Relaxed point defects in Nb5Si3 (I4/mcm)

Each is one defect in a periodic cell, named by the atoms that it adds and removes. Nearby atoms may have rearranged, and its site needn't be the most stable one. Unless it was free, the lattice is the bulk crystal's, which may come from another functional.

Yb in place of one Nb atom (Nb39Si24Yb), relaxed in r2SCAN:
64
Lattice="-6.5861 -6.5861 0 6.5861 -6.5861 0 0 0 11.8817" pbc="T T T"
Si 2.439 -7.44 0.001
Nb -1.14 -11.019 1.732
Nb -2.206 -7.676 1.762
Nb 4.4 -7.69 1.756
Nb -4.383 -5.499 1.762
Nb 2.189 -5.479 1.756
Nb -1.094 -4.387 1.76
Nb 1.1 -2.193 1.763
Yb 1.064 -8.815 1.866
Si -0.001 -13.167 2.962
Si -3.288 -9.88 2.962
Si -0.02 -6.546 3.001
Si -3.253 -3.313 3.001
Nb 1.111 -11.009 4.199
Nb -1.13 -8.768 4.199
Nb -4.391 -7.684 4.175
Nb 2.235 -7.644 4.23
Nb -2.189 -5.482 4.189
Nb 4.396 -5.483 4.182
Nb 1.105 -4.379 4.182
Nb -1.086 -2.188 4.182
Si -0.843 -10.722 5.944
Nb -3.289 -9.873 5.945
Si 0.85 -9.029 5.923
Si -2.447 -7.427 5.95
Nb -6.58 -6.582 5.945
Si -4.134 -5.74 5.95
Si -0.84 -4.133 5.945
Si 0.853 -2.44 5.943
Si 4.148 -7.429 5.951
Nb 0.003 -6.579 5.954
Si 2.45 -5.731 5.951
Nb -3.286 -3.291 5.954
Nb 1.095 -10.974 7.706
Nb -1.094 -8.784 7.706
Nb -4.39 -7.683 7.708
Nb 2.197 -7.682 7.708
Nb -2.192 -5.485 7.707
Nb 4.393 -5.486 7.703
Nb 1.097 -4.387 7.706
Nb -1.094 -2.196 7.706
Si 3.291 -9.879 8.911
Si 0 -6.589 8.911
Si 3.292 -3.293 8.906
Si 0 -0.001 8.906
Nb -1.106 -10.985 10.103
Nb 1.097 -8.782 10.107
Nb -2.205 -7.685 10.1
Nb 4.392 -7.687 10.105
Nb -4.392 -5.498 10.1
Nb 2.192 -5.488 10.105
Nb -1.1 -4.393 10.118
Nb 1.097 -2.196 10.108
Nb -0.01 -6.573 11.846
Nb -3.28 -3.303 11.846
Si 0.844 -10.74 11.862
Si -0.861 -9.035 11.862
Si -4.143 -7.436 11.872
Si 4.125 -5.754 11.863
Si -2.451 -5.744 11.877
Si 0.847 -4.136 11.877
Nb 3.287 -3.296 11.865
Si -0.843 -2.446 11.877
Nb -0.003 -0.006 11.865

Yb in place of one Si atom (Nb40Si23Yb), relaxed in r2SCAN:
64
Lattice="-6.5861 -6.5861 0 6.5861 -6.5861 0 0 0 11.8817" pbc="T T T"
Si 0.837 -10.732 0.008
Si -4.145 -7.417 0.009
Si 4.152 -5.751 0.008
Si -0.829 -2.435 0.009
Nb -1.157 -10.891 1.729
Nb 4.31 -7.743 1.732
Nb -4.302 -5.423 1.729
Nb 1.164 -2.279 1.732
Nb 1.097 -8.764 1.767
Nb -2.176 -7.676 1.767
Nb 2.184 -5.491 1.768
Nb -1.089 -4.404 1.768
Si -3.289 -9.877 2.971
Yb -6.58 -6.583 2.974
Si 0.003 -6.584 2.972
Si -3.289 -3.291 2.971
Nb 1.164 -10.888 4.213
Nb -1.089 -8.764 4.177
Nb -4.301 -7.746 4.215
Nb 2.184 -7.678 4.177
Nb -2.176 -5.49 4.177
Nb 4.309 -5.425 4.211
Nb 1.098 -4.405 4.177
Nb -1.156 -2.278 4.212
Si -0.829 -10.733 5.935
Si 4.153 -7.417 5.935
Si -4.145 -5.751 5.935
Si 0.837 -2.436 5.936
Nb -3.289 -9.878 5.95
Si 0.844 -9.017 5.959
Si -2.428 -7.424 5.959
Nb 0.004 -6.584 5.954
Si 2.437 -5.744 5.959
Si -0.836 -4.152 5.958
Nb -3.289 -3.291 5.95
Nb -6.582 -6.585 6.083
Nb 1.108 -10.965 7.713
Nb -1.097 -8.78 7.71
Nb -4.376 -7.688 7.713
Nb 2.2 -7.685 7.709
Nb -2.192 -5.483 7.709
Nb 4.385 -5.48 7.713
Nb 1.105 -4.388 7.709
Nb -1.1 -2.204 7.713
Si -3.29 -9.877 8.913
Si -6.582 -6.584 8.912
Si 0.004 -6.584 8.912
Si -3.289 -3.291 8.913
Nb -1.1 -10.964 10.112
Nb 1.104 -8.78 10.116
Nb -2.192 -7.684 10.116
Nb 4.385 -7.688 10.112
Nb -4.377 -5.48 10.111
Nb 2.2 -5.483 10.116
Nb -1.097 -4.388 10.116
Nb 1.108 -2.203 10.112
Nb -6.583 -6.583 11.745
Nb -3.29 -9.877 11.874
Si -0.836 -9.016 11.867
Si 2.436 -7.424 11.867
Nb 0.004 -6.584 11.871
Si -2.429 -5.744 11.866
Si 0.844 -4.151 11.867
Nb -3.289 -3.29 11.874
